Relaxed structures from a DFT study of interstitial H in amorphous In-Ga-Zn oxide (In:Ga:Zn = 1:1:4)

They can include metastable forms and reference structures, such as a clean host or a free molecule. Learned potentials proposed many of the starting structures, and made any amorphous part.

A periodic cell (Ga12HIn12O84Zn48, charge -1), relaxed in r2SCAN:
157
Lattice="12.551 0 0 0 12.551 0 0 0 12.551" pbc="T T T"
O 6.973 9.248 0.066
O 0.598 8.72 0.224
O 0.71 4.451 0.29
O 10.541 6.137 0.52
In 6.978 5.957 0.627
In 0.244 6.59 0.63
O 8.65 11.942 0.55
O 10.317 2.832 0.698
Zn 1.835 10.119 0.718
O 5.587 11.906 0.688
Zn 2.123 3.238 0.8
Zn 3.969 5.737 0.765
O 0.099 11.382 0.834
Zn 3.742 12.529 0.752
O 5.587 2.266 0.888
Zn 9.271 1.245 1.053
O 7.945 4.296 1.368
Zn 1.065 0.416 1.538
O 2.728 1.521 1.467
O 9.957 9.703 1.456
Zn 9.898 4.549 1.571
Zn 9.924 7.724 1.724
O 3.406 4.231 1.81
Zn 11.947 9.734 1.757
O 5.351 6.432 1.897
O 2.729 11.277 1.933
Ga 6.949 2.922 2.009
O 8.078 7.246 1.962
Zn 6.955 8.88 2.066
Ga 9.121 11.147 2.189
O 11.784 7.767 2.327
O 7.806 1.335 2.429
Zn 6.456 12.385 2.399
O 1.489 6.378 2.458
In 4.203 2.441 2.689
H 1.637 7.28 2.767
O 10.038 0.004 2.908
O 7.479 10.703 2.974
O 4.908 0.513 3.318
Zn 2.632 5.083 3.325
O 0.841 0.647 3.502
O 5.909 3.391 3.469
O 10.04 5.018 3.456
O 5.784 8.484 3.58
Zn 8.445 6.209 3.659
Ga 5.409 6.652 3.729
O 0.016 10.552 3.717
In 2.01 11.287 3.836
Zn 11.678 12.385 3.878
In 11.66 6.67 4.078
Zn 8.888 0.88 4.298
O 2.908 3.234 4.276
O 9.734 7.508 4.37
Zn 4.498 9.487 4.39
O 3.731 6.223 4.586
O 2.669 9.389 4.558
O 6.848 5.984 4.663
Zn 1.822 1.739 4.811
Zn 9.751 3.82 4.977
Zn 7.169 10.56 4.969
Ga 4.743 0.173 5.095
O 8.418 2.465 5.241
Zn 6.506 2.825 5.201
O 2.902 12.544 5.303
O 11.609 3.238 5.384
Ga 12.255 9.878 5.426
O 5.263 10.959 5.397
Zn 2.335 7.764 5.493
O 0.185 8.1 5.52
O 10.424 10.072 5.488
O 10.905 0.418 5.585
Zn 3.768 4.425 5.641
O 8.201 12.069 5.616
Ga 9.342 8.617 5.721
In 0.296 4.854 5.775
O 5.688 1.306 6.128
O 7.582 9.026 6.094
Ga 11.798 1.746 6.421
O 5.502 4.127 6.518
Zn 7.109 5.357 6.469
Zn 9.879 11.62 6.545
O 1.075 1.489 6.645
O 2.081 4.239 6.707
O 8.998 4.628 6.737
O 0.481 10.913 6.777
Zn 7.246 0.509 6.994
Zn 1.898 12.241 7.039
O 2.17 7.325 7.349
O 9.763 7.894 7.324
Zn 4.701 10.644 7.304
O 5.022 8.749 7.448
Zn 10.001 6.034 7.531
Zn 0.176 7.653 7.468
O 11.991 5.77 7.569
Ga 6.793 8.234 7.599
Zn 9.241 2.999 7.861
O 11.08 2.247 8.04
Zn 1.902 2.72 8.093
O 7.097 6.476 8.062
O 6.104 11.84 8.09
Ga 4.817 3.833 8.232
Zn 2.191 5.577 8.159
O 3.316 11.708 8.285
O 8.326 1.287 8.411
O 3.796 2.325 8.387
O 10.213 11.042 8.391
Zn 3.772 7.803 8.589
Zn 12.249 10.78 8.555
O 4.052 5.496 8.7
O 11.991 8.791 8.828
Zn 4.667 0.634 8.856
In 9.826 8.99 9.056
O 7.515 9.126 9.134
O 1.26 4.477 9.427
O 1.076 1.539 9.482
Ga 6.692 10.802 9.47
Zn 9.385 12.506 9.491
Zn 8.092 5.58 9.566
O 10.007 6.312 9.576
Ga 11.82 1.851 9.674
O 8.742 3.774 9.658
O 5.979 3.867 9.673
In 11.849 5.242 9.68
Zn 7.339 2.335 9.808
O 2.47 8.736 9.817
Zn 5.293 5.734 10.228
In 2.99 10.79 10.248
O 5.059 7.621 10.347
O 0.659 10.886 10.3
O 5.176 10.639 10.44
O 10.951 0.472 10.513
O 5.71 1.238 10.46
O 8.006 11.514 10.54
O 11.392 3.394 10.647
In 0.479 8.696 10.654
Zn 6.824 8.212 10.898
O 12.533 6.682 11.026
Ga 2.012 1.476 11.072
O 9.879 8.921 11.112
Zn 1.938 4.892 11.163
Zn 9.524 3.122 11.34
O 7.809 6.554 11.319
O 3.039 0.017 11.402
Zn 3.434 7.938 11.412
O 2.949 3.061 11.45
Zn 9.848 6.968 11.461
In 5.071 2.985 11.55
Zn 12.242 12.056 11.62
O 8.102 1.912 11.745
In 6.938 0.23 11.92
O 5.365 5.023 12.056
Zn 8.819 10.18 12.113
O 2.613 6.394 12.152
O 3.406 9.701 12.222
O 0.566 1.359 12.285
Zn 5.269 10.165 12.358
Zn 12.065 2.995 12.514

A periodic cell (Ga12HIn12O84Zn48, charge -1), relaxed in HSE06:
157
Lattice="12.551 0 0 0 12.551 0 0 0 12.551" pbc="T T T"
O 6.953 9.238 0.064
O 0.587 8.707 0.224
O 0.709 4.452 0.284
O 10.547 6.149 0.513
O 8.642 11.933 0.548
In 6.988 5.945 0.629
In 0.23 6.585 0.626
O 10.319 2.841 0.692
Zn 1.829 10.124 0.704
O 5.589 11.915 0.671
Zn 3.739 12.528 0.749
Zn 2.13 3.239 0.79
Zn 3.988 5.72 0.761
O 0.102 11.373 0.833
O 5.585 2.274 0.877
Zn 9.254 1.253 1.027
O 7.945 4.286 1.352
Zn 1.075 0.411 1.537
O 2.735 1.524 1.462
O 9.947 9.704 1.465
Zn 9.896 4.554 1.576
Zn 9.93 7.724 1.716
O 3.405 4.227 1.806
Zn 11.934 9.73 1.75
O 5.373 6.42 1.888
O 2.716 11.28 1.934
Ga 6.944 2.92 1.998
O 8.087 7.239 1.963
Zn 6.953 8.866 2.069
Ga 9.112 11.153 2.186
O 11.781 7.762 2.345
O 7.801 1.333 2.408
O 1.467 6.361 2.439
Zn 6.451 12.386 2.385
In 4.202 2.444 2.679
H 1.597 7.261 2.749
O 10.031 12.546 2.916
O 7.478 10.704 2.975
O 4.908 0.52 3.308
Zn 2.632 5.088 3.313
O 0.84 0.644 3.494
O 5.905 3.382 3.451
O 10.043 5.029 3.456
O 5.759 8.47 3.56
Zn 8.45 6.225 3.67
Ga 5.412 6.64 3.719
O 0.017 10.559 3.739
In 2.002 11.286 3.827
Zn 11.676 12.392 3.877
In 11.655 6.67 4.088
Zn 8.88 0.881 4.29
O 2.914 3.225 4.266
O 9.745 7.488 4.426
Zn 4.506 9.494 4.391
O 3.741 6.204 4.564
O 2.676 9.405 4.559
O 6.848 5.984 4.662
Zn 1.824 1.735 4.801
Zn 9.764 3.83 4.983
Zn 7.181 10.569 4.977
Ga 4.741 0.172 5.077
O 8.421 2.481 5.201
Zn 6.507 2.822 5.183
O 2.903 12.53 5.286
O 11.623 3.248 5.397
Ga 12.256 9.889 5.441
O 5.269 10.964 5.391
Zn 2.298 7.805 5.511
O 0.18 8.113 5.539
O 10.429 10.062 5.52
O 10.931 0.421 5.594
Zn 3.773 4.422 5.626
O 8.21 12.076 5.625
In 0.285 4.868 5.791
Ga 9.35 8.613 5.756
O 5.692 1.299 6.101
O 7.587 9.025 6.095
Ga 11.811 1.753 6.425
O 5.504 4.121 6.519
Zn 7.109 5.361 6.472
Zn 9.893 11.631 6.541
O 1.084 1.49 6.642
O 2.073 4.247 6.689
O 9.006 4.629 6.75
O 0.485 10.909 6.795
Zn 7.237 0.51 6.993
Zn 1.905 12.235 7.026
Zn 4.707 10.654 7.303
O 2.171 7.333 7.36
O 9.735 7.904 7.372
Zn 0.174 7.659 7.487
O 5.034 8.76 7.456
O 11.995 5.777 7.582
Zn 10.006 6.042 7.551
Ga 6.801 8.24 7.603
Zn 9.253 3.004 7.883
O 11.088 2.237 8.04
Zn 1.913 2.719 8.087
Zn 2.204 5.571 8.144
O 7.103 6.484 8.062
O 6.099 11.847 8.097
Ga 4.824 3.832 8.23
O 3.312 11.704 8.29
O 8.322 1.29 8.409
O 3.805 2.325 8.378
O 10.213 11.053 8.4
Zn 3.779 7.816 8.59
Zn 12.252 10.771 8.57
O 4.056 5.486 8.696
Zn 4.656 0.631 8.873
O 11.981 8.789 8.855
In 9.82 9.033 9.064
O 7.508 9.141 9.134
O 1.266 4.489 9.425
O 1.079 1.549 9.489
Ga 6.682 10.807 9.472
Zn 9.383 12.515 9.504
Zn 8.09 5.57 9.57
O 10.02 6.255 9.594
Ga 11.827 1.853 9.673
O 8.726 3.761 9.671
O 5.97 3.857 9.677
In 11.868 5.24 9.688
Zn 7.334 2.329 9.811
O 2.469 8.746 9.821
Zn 5.263 5.727 10.24
In 2.985 10.791 10.248
O 5.056 7.617 10.344
O 0.666 10.872 10.312
O 5.163 10.639 10.428
O 10.963 0.475 10.51
O 5.709 1.243 10.474
O 7.99 11.52 10.54
O 11.395 3.394 10.635
In 0.495 8.687 10.659
Zn 6.822 8.202 10.89
O 0.006 6.678 11.024
Ga 2.013 1.479 11.075
O 9.839 8.914 11.103
Zn 1.935 4.9 11.167
Zn 9.525 3.127 11.341
O 7.799 6.544 11.324
O 3.029 0.013 11.394
O 2.956 3.056 11.446
Zn 9.836 6.962 11.446
Zn 3.437 7.948 11.411
In 5.067 2.985 11.549
Zn 12.255 12.057 11.618
O 8.124 1.882 11.745
In 6.937 0.231 11.915
O 5.382 5.008 12.055
O 2.645 6.39 12.142
Zn 8.79 10.17 12.122
O 3.4 9.71 12.218
O 0.574 1.365 12.289
Zn 5.264 10.177 12.345
Zn 12.063 2.997 12.5

A periodic cell (Ga12In12O84Zn48), relaxed in r2SCAN:
156
Lattice="12.551 0 0 0 12.551 0 0 0 12.551" pbc="T T T"
O 6.973 9.284 0.064
O 0.717 4.476 0.237
O 0.692 8.746 0.268
O 8.675 12.024 0.548
O 10.466 6.11 0.576
Zn 3.774 0.051 0.711
O 10.35 2.799 0.723
In 6.991 5.941 0.652
Zn 1.894 10.125 0.736
O 5.615 11.973 0.65
Zn 2.139 3.289 0.786
Zn 3.968 5.725 0.797
In 0.225 6.58 0.796
O 0.058 11.443 0.763
O 5.577 2.324 0.92
Zn 9.386 1.232 1.236
O 2.724 1.568 1.443
O 9.904 9.748 1.394
Zn 1.09 0.413 1.498
O 7.96 4.331 1.504
Zn 9.923 4.52 1.585
Zn 11.932 9.783 1.62
Zn 9.857 7.777 1.677
O 3.324 4.304 1.899
O 5.356 6.452 1.881
O 2.726 11.354 1.886
Ga 6.95 2.928 2.048
O 8.043 7.273 1.983
Zn 6.873 8.87 2.067
O 11.707 7.897 2.228
Ga 9.066 11.15 2.175
Zn 6.429 12.411 2.39
O 7.809 1.343 2.477
In 4.186 2.49 2.697
O 0.721 5.84 2.933
O 10.031 12.537 2.902
O 7.434 10.709 2.957
O 4.885 0.539 3.299
Zn 2.307 4.976 3.374
O 0.823 0.581 3.473
O 5.901 3.398 3.501
O 10.123 5.027 3.476
Zn 8.434 6.184 3.634
O 5.717 8.465 3.595
Ga 5.352 6.624 3.713
O 0.061 10.479 3.669
In 2.041 11.235 3.797
Zn 11.682 12.255 3.822
In 11.645 6.67 3.906
Zn 8.89 0.839 4.331
O 2.894 3.185 4.319
O 9.741 7.428 4.392
O 3.649 6.171 4.546
Zn 4.477 9.446 4.501
O 6.82 5.972 4.624
Zn 1.827 1.665 4.73
O 2.646 9.397 4.68
Zn 9.779 3.82 4.936
Zn 7.164 10.536 4.95
Ga 4.768 0.171 5.072
Zn 6.548 2.814 5.198
O 8.48 2.452 5.265
O 11.707 3.216 5.288
Ga 12.3 9.712 5.329
O 2.926 12.502 5.269
Zn 2.349 7.613 5.372
O 0.169 7.879 5.431
O 10.475 10.014 5.383
O 5.285 10.96 5.399
O 10.874 0.329 5.541
Zn 3.779 4.402 5.595
O 8.234 12.012 5.619
Ga 9.354 8.599 5.688
O 5.757 1.279 6.091
O 7.597 9.007 6.073
Ga 11.806 1.625 6.288
Zn 7.096 5.37 6.423
O 5.511 4.12 6.499
Zn 9.894 11.488 6.521
O 1.069 1.346 6.579
O 9.029 4.644 6.665
O 0.498 10.738 6.716
O 2.137 4.121 6.842
In 0.086 4.231 6.791
Zn 1.935 12.026 6.936
Zn 7.298 0.495 6.985
O 2.195 7.288 7.296
O 9.822 7.957 7.303
Zn 4.762 10.645 7.307
O 5.052 8.741 7.436
Zn 0.237 7.646 7.451
O 11.833 5.862 7.635
Zn 9.81 6.105 7.573
Ga 6.825 8.232 7.599
Zn 9.263 3.036 7.788
Zn 2.164 2.385 7.916
O 11.35 2.576 7.884
O 7.19 6.474 8.018
O 6.178 11.826 8.086
Ga 4.916 3.814 8.238
Zn 2.3 5.588 8.207
O 3.338 11.674 8.261
O 8.447 1.309 8.351
O 3.98 2.248 8.396
O 10.252 10.99 8.37
Zn 12.275 10.7 8.513
Zn 3.747 7.893 8.577
O 4.118 5.436 8.724
O 12.037 8.727 8.849
Zn 4.754 0.538 8.925
In 9.857 8.93 9.094
O 7.535 9.108 9.152
O 1.166 1.676 9.441
Zn 9.454 12.482 9.438
O 1.14 4.756 9.465
Ga 6.754 10.797 9.483
Ga 11.914 2.002 9.599
O 8.848 3.8 9.587
Zn 8.039 5.548 9.633
O 9.916 6.447 9.6
O 6.09 3.902 9.672
Zn 7.417 2.352 9.766
In 11.744 5.413 9.834
O 2.454 8.726 9.834
In 2.991 10.799 10.243
O 11.037 0.578 10.338
Zn 5.261 5.75 10.271
O 0.671 10.902 10.257
O 5.03 7.637 10.351
O 5.199 10.678 10.398
O 5.779 1.248 10.457
O 8.069 11.549 10.529
O 11.406 3.459 10.648
In 0.471 8.726 10.718
Zn 6.796 8.215 10.921
Ga 2.073 1.55 11.049
O 9.916 8.965 11.145
Zn 1.925 4.947 11.189
O 12.336 6.811 11.221
O 3.085 0.07 11.345
Zn 9.573 3.074 11.316
O 7.787 6.56 11.349
O 3.003 3.135 11.43
In 5.144 2.989 11.54
Zn 9.845 7.029 11.539
Zn 3.42 7.953 11.45
Zn 12.282 12.137 11.533
O 8.038 2.064 11.709
In 7.026 0.29 11.926
O 5.361 5.023 12.075
Zn 8.825 10.214 12.116
O 0.6 1.393 12.215
O 2.574 6.439 12.249
O 3.442 9.749 12.191
Zn 5.296 10.236 12.324
Zn 12.086 3.003 12.518
